Relaxed crystal structures

CsHg4Bi3 (P4/mmm), relaxed in PBE:
{"group": "P4/mmm", "cell": {"a": 5.728, "c": 8.56}, "sites": [["Cs", "1a", 0, 0, 0], ["Hg", "4i", 0, 0.5, 0.3188], ["Bi", "1b", 0, 0, 0.5], ["Bi", "2h", 0.5, 0.5, 0.1806]]}

CsCd4Bi3 (P4/mmm), relaxed in r2SCAN:
{"group": "P4/mmm", "cell": {"a": 4.847, "c": 11.693}, "sites": [["Cs", "1a", 0, 0, 0], ["Cd", "4i", 0, 0.5, 0.3351], ["Bi", "1b", 0, 0, 0.5], ["Bi", "2h", 0.5, 0.5, 0.1893]]}

KCd4Bi3 (P4/mmm), relaxed in r2SCAN:
{"group": "P4/mmm", "cell": {"a": 4.782, "c": 11.421}, "sites": [["K", "1a", 0, 0, 0], ["Cd", "4i", 0, 0.5, 0.3287], ["Bi", "1b", 0, 0, 0.5], ["Bi", "2h", 0.5, 0.5, 0.1748]]}

KCd4Bi3 (R-3m), no spin, relaxed in r2SCAN:
{"group": "R-3m", "cell": {"a": 4.875, "c": 38.652}, "sites": [["K", "3a", 0, 0, 0], ["Cd", "6c", 0, 0, 0.1992], ["Cd", "6c", 0, 0, 0.4139], ["Bi", "3b", 0, 0, 0.5], ["Bi", "6c", 0, 0, 0.2741]]}

CsHg4Sb3 (P4/mmm), relaxed in r2SCAN:
{"group": "P4/mmm", "cell": {"a": 5.497, "c": 8.251}, "sites": [["Cs", "1a", 0, 0, 0], ["Hg", "4i", 0, 0.5, 0.3177], ["Sb", "1b", 0, 0, 0.5], ["Sb", "2h", 0.5, 0.5, 0.1758]]}

CsCd4Bi3 (P4/mmm), no spin, relaxed in r2SCAN:
{"group": "P4/mmm", "cell": {"a": 4.847, "c": 11.691}, "sites": [["Cs", "1a", 0, 0, 0], ["Cd", "4i", 0, 0.5, 0.3351], ["Bi", "1b", 0, 0, 0.5], ["Bi", "2h", 0.5, 0.5, 0.1892]]}

CsHg4As3 (P4/mmm), relaxed in r2SCAN:
{"group": "P4/mmm", "cell": {"a": 4.702, "c": 10.279}, "sites": [["Cs", "1a", 0, 0, 0], ["Hg", "4i", 0, 0.5, 0.3342], ["As", "1b", 0, 0, 0.5], ["As", "2h", 0.5, 0.5, 0.1975]]}

NaZn4Sb3 (R-3m), relaxed in PBE:
{"group": "R-3m", "cell": {"a": 4.469, "c": 35.335}, "sites": [["Na", "3a", 0, 0, 0], ["Zn", "6c", 0, 0, 0.1992], ["Zn", "6c", 0, 0, 0.4121], ["Sb", "3b", 0, 0, 0.5], ["Sb", "6c", 0, 0, 0.2747]]}

RbZn4Bi3 (R-3m), relaxed in PBE:
{"group": "R-3m", "cell": {"a": 4.639, "c": 39.656}, "sites": [["Rb", "3a", 0, 0, 0], ["Zn", "6c", 0, 0, 0.1965], ["Zn", "6c", 0, 0, 0.4209], ["Bi", "3b", 0, 0, 0.5], ["Bi", "6c", 0, 0, 0.2656]]}

KZn4Sb3 (P-6m2), relaxed in PBE:
{"group": "P-6m2", "cell": {"a": 4.505, "c": 12.617}, "sites": [["K", "1e", "2/3", "1/3", 0], ["Zn", "2h", "1/3", "2/3", 0.4015], ["Zn", "2g", 0, 0, 0.2498], ["Sb", "1b", 0, 0, 0.5], ["Sb", "2h", "1/3", "2/3", 0.1947]]}

LiZn4Sb3 (R-3m), relaxed in PBE:
{"group": "R-3m", "cell": {"a": 4.43, "c": 33.279}, "sites": [["Li", "3a", 0, 0, 0], ["Zn", "6c", 0, 0, 0.202], ["Zn", "6c", 0, 0, 0.4085], ["Sb", "3b", 0, 0, 0.5], ["Sb", "6c", 0, 0, 0.2826]]}
